Relaxed point defects in MgBeSi2P4 (I-4)

Each is one defect in a periodic cell, named by the atoms that it adds and removes. Nearby atoms may have rearranged, and its site needn't be the most stable one. Unless it was free, the lattice is the bulk crystal's, which may come from another functional.

C in place of one P atom (Be6CMg6P23Si12, charge +1), loosely relaxed in r2SCAN:
48
Lattice="2.6844 -8.0531 -5.2085 2.6844 8.0531 -5.2085 8.0531 -2.6844 5.2085" pbc="T T T"
Be 5.367 -2.685 -7.851
P 6.611 -4.12 -6.676
P 4.282 -1.187 -6.64
P 4.064 4.183 -6.576
C 7.294 0.482 -6.205
P 8.787 -0.706 -6.126
Mg 7.895 2.419 -5.415
Si 5.358 -5.364 -5.28
Si 5.743 -0.082 -5.284
Mg 2.727 2.615 -5.172
Mg 8.04 -2.842 -5.147
Si 10.624 0.182 -5.122
P 4.321 1.172 -3.959
P 6.63 4.074 -3.932
P 4.059 6.616 -3.863
P 6.592 -6.567 -3.848
P 9.548 -4.154 -3.761
P 4.103 -4.124 -3.847
P 11.931 -1.164 -3.846
P 6.695 -1.343 -3.71
P 9.433 1.391 -3.707
Be 2.371 -4.947 -2.922
Si 5.207 -7.935 -2.726
Be 2.773 0.014 -2.728
Be 8.041 -5.358 -2.608
Si 5.365 -2.71 -2.568
Si 10.78 -2.658 -2.56
Be 8.079 -0.001 -2.557
Si 5.398 2.654 -2.65
P 1.489 1.407 -1.486
P 9.243 -6.808 -1.418
P 6.76 -4.029 -1.369
P 3.911 -1.407 -1.441
P 9.289 -1.444 -1.373
P 6.826 1.431 -1.383
P 9.271 4.01 -1.338
Mg 10.772 -5.303 -0.103
Mg 10.738 -10.634 -0.016
Si 8.027 -2.727 -0.025
Si 2.691 -2.622 -0.028
Mg 5.337 0.01 -0.015
Si 8.064 2.666 0.018
P 9.331 -3.897 1.365
P 6.759 -1.474 1.361
P 9.321 1.412 1.388
Be 5.576 -3.049 2.284
Si 8.042 -5.255 2.641
Si 8.033 -0.024 2.592

C in place of one P atom (Be6CMg6P23Si12, charge +3), loosely relaxed in r2SCAN:
48
Lattice="2.6844 -8.0531 -5.2085 2.6844 8.0531 -5.2085 8.0531 -2.6844 5.2085" pbc="T T T"
Be 5.385 -2.706 -7.861
P 6.619 -4.129 -6.662
P 4.242 -1.193 -6.722
P 4.071 4.09 -6.543
C 7.357 0.518 -6.323
P 8.78 -0.709 -6.109
Si 5.775 -0.051 -5.605
Mg 7.922 2.458 -5.502
Si 5.365 -5.394 -5.288
Mg 2.703 -7.952 -5.223
Si 5.343 5.361 -5.196
Mg 7.984 -2.794 -5.098
Mg 2.712 2.538 -5.114
P 6.629 -6.583 -3.882
P 4.096 -4.129 -3.884
P 11.929 -1.158 -3.876
P 6.666 4.046 -3.934
P 4.054 6.582 -3.867
P 9.532 -4.137 -3.768
P 4.632 0.832 -3.724
P 9.432 1.428 -3.75
P 6.238 -0.804 -3.52
Be 2.376 -4.967 -2.932
Si 5.283 -7.999 -2.805
Be 2.656 -0.073 -2.659
Be 8.043 -5.365 -2.64
Si 5.246 -2.703 -2.553
Si 10.756 -2.626 -2.616
Be 8.129 0.144 -2.517
Si 5.52 2.677 -2.547
P 6.769 -3.955 -1.466
P 1.486 1.405 -1.5
P 9.225 -6.803 -1.433
P 3.839 -1.429 -1.379
P 9.276 -1.434 -1.39
P 6.887 1.448 -1.279
P 9.308 4.006 -1.333
Mg 10.762 -5.315 -0.131
Si 8.016 -2.723 -0.03
Mg 5.354 -0.026 -0.011
Si 7.942 -7.865 0.073
Si 8.121 2.707 0.059
P 9.321 -3.941 1.346
P 6.765 -1.488 1.366
P 9.333 1.401 1.421
Be 5.602 -3.062 2.294
Si 8.013 -0.028 2.601
Si 8.051 -5.295 2.665

C in place of one P atom (Be6CMg6P23Si12, atomic moments summing to 0.3 μB), loosely relaxed in r2SCAN:
48
Lattice="2.6844 -8.0531 -5.2085 2.6844 8.0531 -5.2085 8.0531 -2.6844 5.2085" pbc="T T T"
Be 5.37 -2.681 -7.855
P 6.622 -4.113 -6.677
P 4.275 -1.197 -6.632
P 4.07 4.179 -6.575
C 7.271 0.501 -6.205
P 8.795 -0.658 -6.135
Mg 7.901 2.421 -5.405
Si 5.362 -5.352 -5.279
Si 5.723 -0.072 -5.292
Mg 8.074 -2.812 -5.172
Mg 2.739 2.609 -5.187
Si 10.661 0.17 -5.098
P 6.584 -6.566 -3.853
P 4.104 -4.118 -3.862
P 4.306 1.163 -3.942
P 6.635 4.075 -3.927
P 4.056 6.622 -3.864
P 9.532 -4.169 -3.76
P 11.954 -1.152 -3.819
P 6.698 -1.337 -3.724
P 9.433 1.377 -3.695
Be 2.361 -4.937 -2.934
Si 5.174 -7.904 -2.728
Be 2.761 0.01 -2.712
Be 8.04 -5.369 -2.608
Si 5.367 -2.712 -2.586
Si 10.8 -2.672 -2.586
Be 8.079 -0.004 -2.552
Si 5.397 2.65 -2.648
P 1.48 1.419 -1.482
P 9.237 -6.824 -1.425
P 6.761 -4.027 -1.373
P 9.304 -1.459 -1.386
P 3.915 -1.416 -1.438
P 6.822 1.42 -1.376
P 9.266 4.003 -1.336
Mg 10.753 -5.326 -0.104
Mg 10.723 -10.629 -0.01
Si 8.037 -2.733 -0.027
Si 2.686 -2.627 -0.02
Mg 5.334 0.004 0.002
Si 8.061 2.664 0.022
P 9.334 -3.909 1.361
P 6.764 -1.488 1.359
P 9.332 1.409 1.376
Be 5.581 -3.037 2.302
Si 8.043 -5.263 2.648
Si 8.018 -0.014 2.579

C in place of one P atom (Be6CMg6P23Si12, charge +2, atomic moments summing to 0.5 μB), loosely relaxed in r2SCAN:
48
Lattice="2.6844 -8.0531 -5.2085 2.6844 8.0531 -5.2085 8.0531 -2.6844 5.2085" pbc="T T T"
Be 5.369 -2.692 -7.862
P 6.606 -4.123 -6.683
P 4.271 -1.193 -6.665
P 4.073 4.155 -6.562
C 7.31 0.491 -6.237
P 8.777 -0.696 -6.106
Si 5.744 -0.066 -5.381
Mg 7.904 2.43 -5.436
Si 5.358 -5.375 -5.287
Mg 2.69 -7.95 -5.22
Mg 8.009 -2.833 -5.137
Si 10.629 0.183 -5.113
Mg 2.718 2.601 -5.149
P 6.596 -6.573 -3.856
P 4.1 -4.126 -3.865
P 4.379 1.105 -3.909
P 6.649 4.074 -3.937
P 4.06 6.602 -3.866
P 9.53 -4.147 -3.76
P 11.932 -1.165 -3.847
P 6.629 -1.227 -3.655
P 9.44 1.408 -3.715
Be 2.377 -4.952 -2.921
Si 5.223 -7.959 -2.75
Be 2.733 -0.001 -2.723
Be 8.037 -5.368 -2.615
Si 5.339 -2.722 -2.57
Si 10.773 -2.655 -2.579
Si 5.435 2.67 -2.63
Be 8.107 0.057 -2.537
P 1.487 1.4 -1.491
P 9.23 -6.814 -1.421
P 6.772 -4.014 -1.392
P 9.292 -1.452 -1.371
P 3.904 -1.409 -1.438
P 6.837 1.436 -1.357
P 9.282 4.011 -1.332
Mg 10.762 -5.31 -0.113
Si 8.024 -2.728 -0.018
Si 2.691 -2.635 -0.024
Mg 5.339 0.004 -0.012
Si 8.071 2.684 0.026
P 9.331 -3.915 1.364
P 6.758 -1.477 1.36
P 9.309 1.411 1.401
Be 5.59 -3.051 2.289
Si 8.023 -0.031 2.6
Si 8.048 -5.264 2.659

C in place of one P atom (Be12CMg12P47Si24, charge -1), relaxed in r2SCAN:
96
Lattice="-8.0531 -8.0531 -5.2085 8.0531 -8.0531 -5.2085 5.3687 -5.3687 10.417" pbc="T T T"
P -1.389 -14.664 -8.98
Be 0.256 -13.72 -7.602
C 1.228 -14.971 -6.62
P -1.169 -12.036 -6.602
P 4.088 -12.039 -6.576
Si 0.181 -15.945 -5.43
Mg 2.46 -13.62 -5.443
Mg -2.674 -13.403 -5.197
Si 5.339 -10.762 -5.208
Si -5.386 -10.692 -5.174
Si 0.009 -10.747 -5.198
Mg 8.034 -8.076 -5.216
Mg -2.72 -8.033 -5.144
P 1.269 -17.279 -3.887
P -1.169 -14.872 -3.902
P 4.053 -14.83 -3.866
P 1.31 -12.008 -3.862
P 6.614 -11.972 -3.805
P -4.12 -11.949 -3.804
P -1.254 -9.505 -3.802
P 4.1 -9.505 -3.817
P 1.265 -6.585 -3.811
P -4.183 -6.615 -3.746
Be 2.684 -16.102 -2.635
Si 0.006 -13.408 -2.639
Si 5.338 -13.427 -2.618
Be 2.687 -10.753 -2.624
Be -2.727 -10.689 -2.587
Be 8.04 -10.72 -2.613
Si 5.386 -8.065 -2.611
Si -0.004 -8.042 -2.601
Be -2.715 -5.372 -2.601
Be 2.693 -5.36 -2.591
Si -5.594 -7.882 -2.425
P 3.927 -17.521 -1.399
P 1.457 -14.67 -1.407
P 6.8 -14.692 -1.393
P 3.922 -12.15 -1.384
P -1.455 -12.143 -1.413
P 1.456 -9.313 -1.408
P 6.864 -9.27 -1.39
P -3.989 -9.234 -1.407
P -1.465 -6.79 -1.389
P 3.928 -6.793 -1.394
P 1.458 -3.924 -1.379
Si 2.725 -18.79 0.023
Mg 0.021 -16.102 0.004
Mg 5.385 -16.138 0.046
Si -2.666 -13.416 -0.01
Si 2.688 -13.424 0.003
Si 8.045 -13.424 -0.008
Mg -5.352 -10.732 0.001
Mg -0.003 -10.728 0
Mg 5.408 -10.709 -0.014
Si 2.69 -8.056 -0.007
Si -2.717 -8.049 0.004
Mg -0.005 -5.362 0
P -1.419 -14.655 1.402
P 9.305 -14.661 1.388
P 3.956 -14.648 1.41
P 1.427 -12.187 1.399
P 6.807 -12.175 1.399
P -1.434 -9.275 1.394
P 3.957 -9.28 1.393
P 1.426 -6.822 1.393
P 1.406 -1.413 1.446
P 6.781 -17.618 1.461
Be 5.425 -8.036 2.548
Si 2.724 -16.126 2.63
Si 8.051 -16.12 2.612
Be 0.013 -13.424 2.616
Be 5.375 -13.408 2.616
Be 10.728 -13.421 2.599
Si -2.676 -10.74 2.606
Si 2.688 -10.73 2.606
Si 8.085 -10.687 2.563
Be -0.005 -8.05 2.605
Si 2.687 -5.366 2.607
P 1.253 -14.849 3.832
P 6.601 -14.839 3.819
P -1.228 -11.999 3.826
P 4.125 -11.997 3.837
P 9.527 -11.964 3.803
P 1.229 -9.474 3.817
P 6.615 -9.461 3.796
P 4.174 -6.629 3.785
P 1.228 -4.106 3.812
Mg 8.065 -13.398 5.192
Si 0.005 -10.735 5.232
Si 5.375 -10.721 5.202
Mg 2.7 -8.038 5.19
P 4.1 -9.505 6.605
P 9.499 -9.505 6.618
P 4.115 -4.147 6.604
Si 5.364 -8.055 7.815
P 3.885 -6.814 9.013
